Relaxed structures: Ti3SiC2 on BeTe(001)

The contact is strained to fit the semiconductor's face, in one or more orientations, and the learned potential PET-MAD chose the terminations. DFT then relaxed each cell, with the semiconductor's middle held.

A periodic cell with two interfaces (Be40C54Si18Te45Ti81), relaxed in r2SCAN:
238
Lattice="4.0024 4.0024 0 -12.0071 8.0047 0 -4.0497 3.0347 48.9858" pbc="T T T"
Te 0 2.001 0
Te -8.005 6.004 0
Te -4.002 6.003 0
Te 0 6.003 0
Te -8.005 10.006 0
Be -2.001 2.001 1.415
Be -6.003 6.004 1.415
Be -2.001 6.003 1.415
Be -10.006 10.006 1.415
Be -6.003 10.006 1.415
Te -2.001 4.002 2.83
Te 2.001 4.002 2.83
Te -10.006 8.005 2.83
Te -6.003 8.005 2.83
Te -2.001 8.005 2.83
Be -4.002 4.002 4.245
Be 0 4.002 4.245
Be -8.005 8.005 4.245
Be -4.002 8.005 4.245
Be -8.005 12.007 4.245
Te 0.002 2.004 5.656
Te -7.994 6.003 5.661
Te -4.002 6.009 5.662
Te 0.004 6.007 5.653
Te -7.997 10.006 5.656
Be -2 2.019 7.071
Be -6 6.012 7.093
Be -1.993 6.012 7.064
Be -10.001 10.006 7.065
Be -5.993 10.007 7.068
Te -1.993 4.029 8.493
Te 2.005 4.012 8.463
Te -9.991 8.001 8.481
Te -6.009 8.029 8.508
Te -1.979 7.994 8.493
Be -3.983 4.021 9.921
Be 0.016 4.005 9.891
Be -8.014 8.026 9.934
Be -3.983 8.026 9.884
Be -7.995 12.034 9.861
Te -0.01 1.986 11.285
Te -7.934 6.012 11.298
Te -4.102 6.02 11.329
Te 0.17 6.026 11.32
Te -8.165 10.079 11.324
Ti -1.667 1.816 13.563
Ti -3.815 3.975 13.574
Ti -0.729 4.872 13.637
Ti -6.073 6.232 13.56
Ti -2.96 7.092 13.618
Ti -8.245 8.399 13.598
Ti -5.209 9.353 13.636
Ti -10.492 10.647 13.569
Ti -7.398 11.548 13.592
C -5.612 4.445 14.506
C -10.051 8.89 14.519
C -9.175 12.016 14.51
C -0.289 3.097 14.568
C -2.514 5.329 14.564
C 0.578 6.213 14.621
C -7.858 6.645 14.612
C -4.735 7.56 14.552
C -6.976 9.777 14.599
Ti -11.847 9.343 15.847
Ti -2.08 3.538 15.864
Ti 1.055 4.438 15.856
Ti -4.292 5.779 15.857
Ti -1.169 6.672 15.869
Ti -9.63 7.113 15.87
Ti -6.523 7.985 15.869
Ti -3.39 8.896 15.865
Ti -8.732 10.228 15.861
C -1.615 1.777 17.112
C -3.839 4.001 17.114
C -0.726 4.888 17.124
C -6.063 6.224 17.113
C -2.949 7.117 17.107
C -8.288 8.451 17.122
C -5.175 9.337 17.127
C -10.511 10.675 17.1
C -7.396 11.564 17.108
Ti -0.284 3.108 18.162
Ti -5.617 4.446 18.159
Ti -2.51 5.333 18.161
Ti 0.604 6.219 18.177
Ti -7.845 6.665 18.178
Ti -4.731 7.555 18.162
Ti -10.072 8.896 18.157
Ti -6.959 9.782 18.173
Ti -9.175 12.005 18.153
Si -2.082 3.561 20.169
Si 1.08 4.402 20.167
Si -4.259 5.793 20.169
Si -1.218 6.705 20.168
Si -9.647 7.14 20.169
Si -6.509 7.993 20.17
Si -3.374 8.851 20.17
Si -11.823 9.335 20.168
Si -8.761 10.256 20.168
Ti -0.278 3.107 22.145
Ti 0.607 6.221 22.136
Ti -7.84 6.664 22.137
Ti -6.953 9.782 22.141
Ti -5.614 4.445 22.157
Ti -2.504 5.335 22.152
Ti -4.725 7.553 22.151
Ti -10.063 8.894 22.155
Ti -9.17 12.004 22.157
C -1.615 1.783 23.209
C -3.833 4 23.213
C -0.721 4.892 23.208
C -6.062 6.229 23.212
C -2.945 7.117 23.22
C -8.28 8.449 23.208
C -5.171 9.341 23.206
C -10.507 10.676 23.218
C -7.391 11.563 23.216
Ti -2.061 3.558 24.472
Ti -4.282 5.78 24.474
Ti -1.169 6.669 24.475
Ti -9.619 7.115 24.473
Ti -6.509 8.006 24.47
Ti -3.396 8.895 24.47
Ti -11.843 9.34 24.472
Ti -8.728 10.226 24.474
Ti -10.955 12.454 24.471
C -5.619 4.443 25.731
C -2.506 5.333 25.738
C 0.604 6.226 25.737
C -7.847 6.672 25.733
C -4.733 7.559 25.726
C -10.064 8.889 25.734
C -6.954 9.781 25.738
C -12.293 11.119 25.731
C -9.177 12.004 25.726
Ti -3.84 4.008 26.805
Ti -0.724 4.894 26.806
Ti -6.066 6.227 26.787
Ti -2.954 7.12 26.793
Ti -8.285 8.454 26.807
Ti -5.172 9.339 26.797
Ti -13.623 9.784 26.79
Ti -10.513 10.675 26.788
Ti -7.398 11.567 26.798
Si -2.029 3.541 28.778
Si -4.314 5.807 28.78
Si -1.184 6.698 28.78
Si -9.601 7.116 28.781
Si -6.469 7.975 28.781
Si -3.389 8.883 28.78
Si -11.865 9.333 28.779
Si -8.754 10.268 28.78
Si -10.915 12.426 28.779
Ti -3.834 4.009 30.778
Ti -0.719 4.897 30.776
Ti -6.06 6.227 30.801
Ti -2.951 7.124 30.792
Ti -8.279 8.454 30.777
Ti -5.168 9.341 30.794
Ti -13.617 9.786 30.794
Ti -10.508 10.674 30.794
Ti -7.392 11.569 30.787
C -5.617 4.447 31.845
C -2.505 5.34 31.829
C 0.61 6.228 31.827
C -7.838 6.67 31.844
C -10.063 8.894 31.838
C -6.948 9.786 31.83
C -12.285 11.119 31.842
C -9.174 12.006 31.846
C -4.729 7.561 31.852
Ti -2.038 3.573 33.089
Ti -4.282 5.784 33.094
Ti -1.168 6.68 33.084
Ti -9.6 7.134 33.092
Ti -6.497 8.003 33.102
Ti -3.396 8.897 33.109
Ti -11.839 9.347 33.098
Ti -8.731 10.227 33.086
Ti -10.955 12.449 33.092
C -0.7 4.908 34.347
C -8.272 8.477 34.338
C -3.831 4.026 34.357
C -6.069 6.225 34.449
C -2.943 7.101 34.437
C -5.157 9.345 34.392
C -13.622 9.791 34.408
C -7.387 11.572 34.393
C -10.506 10.667 34.452
Ti 0.59 6.261 35.325
Ti -6.935 9.787 35.322
Ti -9.151 12.019 35.34
Ti -5.6 4.447 35.366
Ti -2.453 5.297 35.36
Ti -7.878 6.717 35.396
Ti -4.7 7.542 35.388
Ti -10.034 8.87 35.384
Ti -12.292 11.125 35.4
Te -4.121 5.189 37.642
Te -8.073 8.873 37.646
Te -12.073 9.142 37.636
Te -4.037 9.054 37.68
Te -12.06 12.977 37.668
Be -2.066 5.046 39.038
Be -10.072 9.023 39.049
Be -6.079 5.031 39.108
Be -6.054 9.023 39.081
Be -10.073 13.022 39.089
Te -10.08 7.031 40.479
Te -6.06 7.034 40.513
Te -2.045 7.027 40.492
Te -14.078 11.045 40.468
Te -10.042 11.019 40.483
Be -4.05 3.027 41.909
Be -8.07 7.037 41.907
Be -4.049 7.033 41.914
Be -12.062 11.037 41.887
Be -8.059 11.032 41.915
Te -4.05 5.03 43.326
Te -12.059 9.039 43.32
Te -8.056 9.035 43.329
Te -4.052 9.038 43.326
Te -12.053 13.034 43.321
Be -6.051 5.036 44.741
Be -2.049 5.036 44.741
Be -10.053 9.038 44.741
Be -6.051 9.038 44.741
Be -10.053 13.041 44.741
Te -10.053 7.037 46.156
Te -6.051 7.037 46.156
Te -2.049 7.037 46.156
Te -14.056 11.039 46.156
Te -10.053 11.039 46.156
Be -4.05 3.035 47.571
Be -8.052 7.037 47.571
Be -4.05 7.037 47.571
Be -12.054 11.039 47.571
Be -8.052 11.039 47.571

A periodic cell with two interfaces (Be48C72Si24Te55Ti108), relaxed in r2SCAN:
307
Lattice="4.0024 8.0047 0 -8.0047 8.0047 0 -2.0025 -2.5717 50.0487" pbc="T T T"
Te 0 2.001 0
Te -4.002 6.003 0
Te 0 6.003 0
Te -4.002 10.006 0
Te 0 10.006 0
Te -4.002 14.008 0
Be -2.001 2.001 1.415
Be -6.003 6.003 1.415
Be -2.001 6.004 1.415
Be 2.001 6.004 1.415
Be -6.003 10.006 1.415
Be -2.001 10.006 1.415
Te -2.001 4.002 2.83
Te -6.003 8.005 2.83
Te -2.001 8.005 2.83
Te 2.001 8.005 2.83
Te -6.003 12.007 2.83
Te -2.001 12.007 2.83
Be -4.002 4.002 4.245
Be 0 4.002 4.245
Be -8.005 8.005 4.245
Be -4.002 8.005 4.245
Be 0 8.005 4.245
Be -4.002 12.007 4.245
Te 0.001 2.018 5.625
Te -0.028 9.995 5.643
Te -3.964 5.998 5.678
Te 0.018 6.006 5.676
Te -4.004 10.002 5.668
Te -4.02 14.005 5.672
Be -2.01 2.016 6.986
Be -5.997 5.972 7.034
Be -1.939 6.007 7.121
Be 1.984 5.998 7.131
Be -6.029 10.02 7.053
Be -2.007 9.982 7.098
Te -2.018 3.949 8.448
Te -5.995 7.987 8.392
Te 2.05 8.086 8.465
Te -2.051 11.993 8.489
Te -1.947 8.026 8.61
Te -6.015 11.966 8.575
Be -0.005 3.554 9.911
Be -4.076 4.289 9.855
Be -7.934 7.771 9.87
Be -4.069 8.073 9.883
Be 0.104 8.518 9.898
Be -3.995 11.896 10.013
Te -4.406 6.213 11.288
Te 0.499 1.565 11.412
Te -4.124 13.826 11.422
Te -3.805 9.917 11.496
Te 0.04 10.574 11.532
Te -0.944 4.702 11.755
Te 0.797 7.359 11.838
Ti 0.796 3.672 13.815
Ti -6.791 6.321 13.819
Ti 2.232 6.317 13.843
Ti -2.488 9.01 13.835
Ti -5.52 9.062 13.752
Ti -4.153 11.719 13.797
Ti -0.537 0.99 13.875
Ti -2.22 3.655 13.857
Ti -3.783 6.327 13.893
Ti -0.809 6.336 13.882
Ti 0.522 9.017 13.904
Ti -1.122 11.686 13.862
C -6.96 8.107 14.838
C -5.614 10.779 14.835
C -0.633 2.771 14.884
C -5.264 5.444 14.91
C -2.277 5.421 14.938
C 0.728 5.434 14.893
C -3.956 8.128 14.851
C -0.948 8.123 14.926
C -2.62 10.782 14.859
C -4.243 13.435 14.918
C -3.655 2.783 14.971
C 2.046 8.081 14.952
Ti -3.726 4.55 16.249
Ti -0.728 4.542 16.226
Ti -8.388 7.211 16.219
Ti -5.396 7.235 16.203
Ti -2.389 7.219 16.244
Ti 0.611 7.208 16.239
Ti -7.061 9.887 16.203
Ti -4.077 9.895 16.184
Ti -1.069 9.884 16.243
Ti -5.727 12.541 16.206
Ti -2.73 12.559 16.218
Ti -2.069 1.877 16.252
C -0.504 0.988 17.492
C -5.185 3.659 17.509
C -2.177 3.653 17.512
C 0.831 3.651 17.482
C -6.84 6.329 17.488
C -3.845 6.332 17.5
C -0.843 6.323 17.509
C 2.165 6.319 17.494
C -5.514 8.999 17.471
C -2.519 8.994 17.495
C 0.489 8.991 17.519
C -4.179 11.662 17.479
Ti -3.634 2.759 18.629
Ti -0.623 2.756 18.607
Ti -5.305 5.435 18.611
Ti -2.3 5.428 18.621
Ti 0.709 5.419 18.602
Ti -6.962 8.097 18.596
Ti -3.976 8.104 18.598
Ti -0.968 8.094 18.623
Ti 2.045 8.089 18.612
Ti -5.633 10.764 18.594
Ti -2.644 10.766 18.6
Ti -4.296 13.427 18.602
Si -2.091 1.852 20.662
Si -3.79 4.529 20.661
Si -0.777 4.511 20.66
Si -8.448 7.188 20.655
Si -5.444 7.202 20.657
Si -2.473 7.191 20.658
Si 0.558 7.166 20.661
Si -7.114 9.855 20.655
Si -4.123 9.864 20.655
Si -1.147 9.867 20.659
Si -5.781 12.521 20.653
Si -2.784 12.52 20.657
Ti -1.958 0.086 22.699
Ti -3.628 2.756 22.694
Ti -0.624 2.755 22.704
Ti -5.297 5.426 22.701
Ti -2.294 5.424 22.698
Ti 0.709 5.422 22.703
Ti -6.964 8.094 22.702
Ti -3.964 8.095 22.704
Ti -0.961 8.093 22.694
Ti -5.63 10.761 22.703
Ti -2.632 10.762 22.705
Ti -4.295 13.429 22.701
C -0.508 0.986 23.817
C -5.177 3.655 23.812
C -2.176 3.654 23.812
C 0.827 3.654 23.817
C -6.846 6.324 23.814
C -3.844 6.324 23.814
C -0.842 6.324 23.811
C 2.161 6.322 23.815
C -5.512 8.992 23.818
C -2.509 8.992 23.815
C 0.493 8.991 23.809
C -4.178 11.66 23.817
Ti -2.063 1.879 25.101
Ti -6.732 4.547 25.102
Ti -3.729 4.546 25.099
Ti -0.728 4.546 25.101
Ti -8.399 7.215 25.104
Ti -5.398 7.216 25.103
Ti -2.394 7.216 25.099
Ti 0.606 7.216 25.099
Ti -7.065 9.883 25.106
Ti -4.064 9.884 25.105
Ti -1.06 9.883 25.1
Ti -5.73 12.551 25.104
C -1.948 0.104 26.389
C -3.615 2.771 26.389
C -0.615 2.772 26.392
C -5.284 5.439 26.385
C -2.281 5.438 26.386
C 0.719 5.44 26.387
C -6.95 8.108 26.394
C -3.949 8.108 26.388
C -0.947 8.108 26.387
C -5.616 10.775 26.394
C -2.615 10.775 26.39
C -4.282 13.443 26.39
Ti -3.498 1.002 27.504
Ti -0.497 1.001 27.506
Ti -5.164 3.67 27.5
Ti -2.166 3.672 27.505
Ti 0.839 3.671 27.503
Ti -6.831 6.337 27.504
Ti -3.829 6.337 27.494
Ti -0.829 6.338 27.499
Ti 2.172 6.338 27.501
Ti -5.497 9.004 27.51
Ti -2.495 9.004 27.502
Ti -4.163 11.674 27.508
Si -2.012 1.913 29.544
Si -6.663 4.577 29.546
Si -3.689 4.592 29.549
Si -0.668 4.585 29.545
Si -8.352 7.235 29.542
Si -5.324 7.215 29.545
Si -2.355 7.227 29.547
Si 0.658 7.235 29.544
Si -7.011 9.918 29.544
Si -3.992 9.904 29.545
Si -1.013 9.918 29.546
Si -5.679 12.592 29.544
Ti -3.497 0.999 31.599
Ti -0.495 0.997 31.588
Ti -5.159 3.668 31.6
Ti -2.162 3.675 31.594
Ti 0.843 3.673 31.592
Ti -6.824 6.331 31.594
Ti -3.824 6.331 31.615
Ti -0.828 6.333 31.603
Ti 2.175 6.335 31.59
Ti -5.489 8.996 31.586
Ti -2.492 8.995 31.601
Ti -4.157 11.67 31.592
C -1.951 0.107 32.702
C -3.618 2.776 32.709
C -0.613 2.777 32.7
C -8.283 5.437 32.704
C -5.282 5.434 32.721
C -2.282 5.437 32.724
C 0.718 5.44 32.711
C -6.949 8.103 32.696
C -3.948 8.098 32.716
C -0.947 8.104 32.714
C -5.612 10.771 32.698
C -2.617 10.771 32.705
Ti -7.065 9.884 33.944
Ti -2.067 1.902 33.967
Ti -6.737 4.551 33.982
Ti -3.732 4.556 34.003
Ti -0.729 4.559 33.992
Ti -8.402 7.209 33.954
Ti -5.394 7.199 33.99
Ti -2.398 7.195 33.998
Ti 0.606 7.211 33.964
Ti -4.063 9.862 33.962
Ti -1.065 9.887 33.973
Ti -5.732 12.554 33.974
C -3.505 1.03 35.33
C -0.512 1.023 35.291
C -5.196 3.654 35.287
C -2.176 3.655 35.292
C 0.835 3.675 35.312
C -6.858 6.311 35.322
C -0.829 6.318 35.342
C 2.163 6.312 35.28
C -5.509 8.958 35.277
C -2.51 8.966 35.298
C -4.185 11.682 35.332
C -3.846 6.316 35.385
Ti -1.969 0.097 36.276
Ti -0.625 2.783 36.338
Ti -6.989 8.109 36.291
Ti -0.961 8.1 36.315
Ti -5.636 10.714 36.295
Ti -2.648 10.733 36.297
Ti -3.66 2.812 36.378
Ti -5.34 5.407 36.412
Ti -2.293 5.404 36.429
Ti -8.338 5.455 36.388
Ti 0.736 5.455 36.391
Ti -3.969 8.073 36.399
Te -2.033 3.51 38.679
Te -5.917 7.329 38.658
Te -2.059 7.314 38.688
Te -2.02 -0.705 38.801
Te -5.92 3.572 38.75
Te -6.004 11.612 38.772
Be -0.023 3.454 40.127
Be -7.994 7.381 40.139
Be -3.961 11.51 40.147
Be -3.974 3.408 40.169
Be -3.989 7.425 40.162
Be -0.024 7.383 40.162
Te -4.004 1.403 41.546
Te 0.012 1.421 41.501
Te -3.991 9.458 41.517
Te -7.969 5.443 41.614
Te -3.987 5.426 41.58
Te -0.034 5.413 41.592
Be -5.998 9.441 42.945
Be -1.991 1.412 42.953
Be -5.978 5.432 43.008
Be -2.01 5.426 43.009
Be 1.998 5.432 42.982
Be -2.002 9.434 42.967
Te -2.001 -0.572 44.387
Te -6 3.422 44.395
Te -2.003 3.411 44.389
Te -5.998 7.447 44.387
Te -2.005 7.439 44.394
Te -6.004 11.43 44.382
Be -4.004 3.432 45.804
Be -0.001 3.432 45.804
Be -8.006 7.434 45.804
Be -4.004 7.434 45.804
Be -0.001 7.434 45.804
Be -4.004 11.437 45.804
Te -4.004 1.431 47.219
Te -0.001 1.431 47.219
Te -8.006 5.433 47.219
Te -4.004 5.433 47.219
Te -0.001 5.433 47.219
Te -4.004 9.435 47.219
Be -2.003 1.431 48.634
Be -6.005 5.433 48.634
Be -2.003 5.433 48.634
Be 2 5.433 48.634
Be -6.005 9.435 48.634
Be -2.003 9.435 48.634
